Relaxed surfaces of La27ZnIr17 (P1)

Miller indices refer to the conventional cell with roughly a = 8.9 Å, b = 8.9 Å, c = 17.4 Å, alpha = 90.0°, beta = 90.0°, gamma = 120.0°. A slab's termination, or an adsorbate's site, needn't be the most stable one. Unless it was free, the lattice is the bulk crystal's, which may come from another functional.

A (01-1) slab (34 Ir, 54 La and 2 Zn atoms, net moment 3.1 μB), relaxed in r2SCAN with the first 36 atoms held:
90
Lattice="8.9139 0 0 4.387 19.1121 0 0 0 28.75" pbc="T T F"
La 7.721 10.363 11.816
La 3.247 4.005 11.9
La 12.125 16.771 11.906
Ir 7.347 0.754 11.979
Ir 2.882 7.153 12.027
Ir 7.25 13.451 12.065
La 8.973 6.264 12.201
La 4.421 12.697 12.201
La 8.919 19.016 12.187
La 1.144 0.67 13.078
La 5.574 6.874 13.08
La 9.971 13.423 13.097
La 6.856 3.208 13.6
La 11.077 9.597 13.619
La 6.8 16.022 13.566
Ir 1.011 3.601 13.725
Ir 9.872 16.351 13.706
Zn 5.31 10.064 13.825
Ir 3.69 11.918 14.925
Ir 8.025 5.721 14.986
Ir 7.966 18.514 14.958
La 2.193 6.096 15.11
La 11.053 18.846 15.092
La 6.683 12.611 15.15
La 3.459 2.32 15.584
La 12.326 15.077 15.595
La 7.835 8.654 15.693
La 8.986 3.07 16.502
La 8.941 15.852 16.488
Ir 6.172 2.221 16.715
Ir 10.543 8.58 16.744
La 4.417 9.442 16.659
Ir 6.116 15.01 16.706
La 5.757 5.276 16.754
La 10.212 11.691 16.816
La 5.713 18.087 16.773
Ir 8.311 2.642 8.142
La 2.098 3.206 8.107
Ir 3.825 8.994 8.137
La 6.509 9.573 8.125
La 10.965 15.935 8.099
Ir 8.257 15.346 8.158
La 8.004 5.491 8.577
La 3.529 11.87 8.59
La 7.954 18.238 8.572
La 8.915 0.028 9.285
La 4.441 6.376 9.275
La 8.879 12.759 9.282
La 5.754 2.295 9.65
La 10.164 8.639 9.593
La 5.717 15.032 9.666
Ir 10.55 18.243 9.827
Ir 1.698 5.534 9.856
Ir 6.109 11.868 9.898
Ir 2.753 1.442 10.255
Ir 7.178 7.819 10.291
Ir 11.615 14.179 10.251
La 8.958 3.075 10.881
La 4.402 9.408 10.865
La 8.92 15.809 10.875
Ir 6.297 4.789 11.039
Ir 10.676 11.126 11.025
Ir 6.275 17.551 11.013
Ir 11.589 17.273 17.624
Ir 7.129 10.929 17.697
Ir 2.63 4.534 17.756
La 8.966 6.247 17.81
La 4.495 12.642 17.797
La 8.908 19.034 17.807
Ir 10.714 14.275 18.394
Ir 1.819 1.509 18.455
Ir 6.274 7.878 18.506
Ir 7.373 3.907 18.893
Ir 2.815 10.214 18.941
Ir 7.302 16.588 18.857
La 7.73 0.656 19.012
La 3.279 7.041 18.983
La 7.696 13.451 19.043
La 8.945 9.389 19.325
La 4.572 2.941 19.416
La 4.531 15.698 19.384
La 1.018 3.675 20.129
La 9.903 16.599 20.102
La 5.427 10.237 20.197
Ir 5.202 0.338 20.546
Ir 5.134 13.099 20.529
La 6.719 6.11 20.553
La 11.337 12.538 20.593
La 6.889 18.843 20.616
Zn 9.817 6.794 21.126

A (101) slab (34 Ir, 54 La and 2 Zn atoms, net moment 3 μB), relaxed in r2SCAN with the first 36 atoms held:
90
Lattice="8.9709 0 0 4.4972 18.9946 0 0 0 28.613" pbc="T T F"
Zn 1.883 0.761 11.839
La 10.348 10.446 11.849
La 5.831 16.621 11.837
La 5.872 4.108 11.863
Ir 6.261 7.17 11.974
Ir 10.735 13.509 11.959
La 9.114 6.34 12.185
La 4.606 12.648 12.161
La 9.289 18.945 12.151
La 7.971 0.817 13.113
La 3.571 7.106 13.095
La 8.051 13.412 13.091
La 11.268 16.008 13.516
La 2.322 3.475 13.641
La 6.748 9.682 13.55
Ir 8.203 3.674 13.667
Ir 3.639 10.04 13.69
Ir 8.15 16.357 13.68
Ir 10.212 18.585 14.923
Ir 10.134 5.892 14.953
Ir 5.574 12.234 14.963
La 6.997 6.224 15.08
La 11.489 12.537 15.074
La 7.133 18.873 15.08
La 10.2 8.812 15.52
La 5.723 2.544 15.552
La 5.752 15.131 15.56
La 9.171 15.87 16.384
La 9.151 3.228 16.476
La 4.658 9.563 16.461
Ir 7.502 8.718 16.644
La 12.528 18.19 16.645
Ir 3.047 2.405 16.689
La 3.436 5.476 16.819
La 7.877 11.776 16.763
Ir 11.97 15.181 16.886
La 7.049 3.291 8.024
Ir 0.779 2.725 8.124
Ir 5.235 9.018 8.121
La 2.519 9.589 8.076
Ir 9.692 15.393 8.123
La 7.006 15.942 8.091
La 10.037 5.613 8.531
La 5.514 11.877 8.512
La 10.047 18.22 8.553
La 0.167 0.087 9.123
La 9.106 12.751 9.248
La 4.641 6.422 9.265
La 3.414 2.403 9.474
La 7.798 8.705 9.646
La 12.273 15.026 9.613
Ir 7.436 5.572 9.812
Ir 2.922 11.906 9.782
Ir 7.381 18.338 9.928
Ir 6.386 1.536 10.174
Ir 1.891 7.847 10.248
Ir 6.352 14.182 10.208
La 9.089 3.181 10.813
La 4.589 9.467 10.846
La 9.056 15.786 10.86
Ir 2.738 4.824 10.987
Ir 7.225 11.227 10.977
Ir 11.822 17.572 10.995
Ir 11.028 10.977 17.619
Ir 6.638 17.375 17.637
Ir 6.547 4.666 17.666
La 4.768 0.139 17.772
La 9.19 6.428 17.778
La 4.666 12.749 17.779
Ir 7.44 1.669 18.427
Ir 2.926 8.051 18.416
Ir 7.479 14.407 18.413
Ir 6.359 10.326 18.815
Ir 1.88 3.993 18.851
Zn 10.938 16.564 18.855
La 1.513 0.878 19.012
La 5.984 7.2 18.995
La 10.436 13.419 18.966
La 4.837 15.752 19.345
La 4.652 3.182 19.407
La 9.151 9.464 19.379
La 8.27 4.024 20.114
La 3.795 10.34 20.119
La 8.161 16.696 20.114
Ir 4.166 0.502 20.51
Ir 8.538 6.89 20.508
Ir 4.083 13.193 20.526
La 2.282 6.329 20.573
La 6.768 12.63 20.561
La 6.822 0.125 20.659

A (010) slab (34 Ir, 54 La and 2 Zn atoms, net moment 1.1 μB), relaxed in r2SCAN with the first 45 atoms held:
90
Lattice="8.9139 0 0 -0.016 17.3738 0 0 0 32.1509" pbc="T T F"
La 1.326 4.412 12.763
La 7.939 1.184 12.919
Ir 7.392 9.868 12.905
Ir 1.935 7.31 13.056
La 4.554 2.256 13.418
La 4.545 5.69 13.42
La 4.57 9.128 13.427
La 6.674 12.749 13.358
Zn 0.907 13.259 13.355
La 2.28 16.126 13.522
Ir 8.2 15.401 13.6
Ir 7.166 4.02 13.794
Ir 1.729 1.577 13.962
La 1.171 10.043 13.98
La 7.758 6.942 14.076
La 5.809 15.967 15.418
Ir 2.944 4.008 15.477
Ir 6.458 1.483 15.595
La 3.432 12.737 15.636
Ir 5.522 7.32 15.907
La 0.129 3.317 16.015
La 2.453 6.911 15.953
La 0.118 17.247 15.997
La 6.703 10.164 16.15
Ir 3.622 9.771 16.19
La 0.014 13.85 16.195
Ir 2.703 15.597 16.417
La 5.655 4.381 16.515
Ir 6.14 13.098 16.625
La 3.335 1.153 16.676
La 1.354 10.087 17.986
La 7.969 6.912 18.127
Ir 7.358 15.563 18.179
Ir 1.897 13.041 18.308
La 6.924 1.15 18.498
Ir 1.082 1.507 18.491
La 4.527 11.388 18.644
La 4.529 14.931 18.612
Ir 8.09 3.992 18.749
La 2.263 4.35 18.736
La 4.583 7.972 18.658
Ir 7.15 9.807 19.074
La 1.165 15.96 19.133
Ir 1.769 7.284 19.2
La 7.828 12.643 19.215
La 7.894 12.911 7.811
La 3.925 14.637 8.323
La 2.047 10.599 8.357
La 6.74 0.591 8.61
Ir 8.257 10.127 8.584
Ir 6.623 15.233 8.889
Ir 1.556 13.301 9.157
La 5.713 10.112 10.004
La 2.842 1.166 10.395
La 3.538 6.845 10.39
Ir 6.034 12.969 10.368
La 0.06 15.32 10.607
Ir 2.83 15.607 10.72
Ir 5.648 1.527 10.845
La 0.011 8.132 10.754
La 6.578 4.453 10.891
La 8.782 11.606 10.915
Ir 2.705 9.664 11.008
Ir 3.819 3.956 11.137
La 3.365 12.542 11.388
La 5.535 15.957 11.434
Ir 6.145 7.439 11.546
Ir 3.005 9.739 20.539
La 5.869 4.407 20.571
La 3.657 1.103 20.677
La 6.99 15.939 21.023
La 0.22 5.487 21.139
Ir 6.385 7.326 21.084
La 2.224 12.664 21.12
La 0.195 2.02 21.198
La 0.248 8.928 21.331
Zn 5.22 13.433 21.427
Ir 3.436 15.383 21.434
Ir 2.935 3.868 21.682
La 5.572 10.012 21.684
Ir 6.371 1.114 21.878
La 3.391 6.764 21.977
Ir 7.53 3.678 22.973
La 1.198 16.474 23.178
Ir 2.612 1.322 23.357
Ir 0.895 6.863 23.467
La 4.756 16.479 23.484
La 4.998 2.827 23.735
La 7.118 6.44 23.744
La 1.266 3.966 24.151
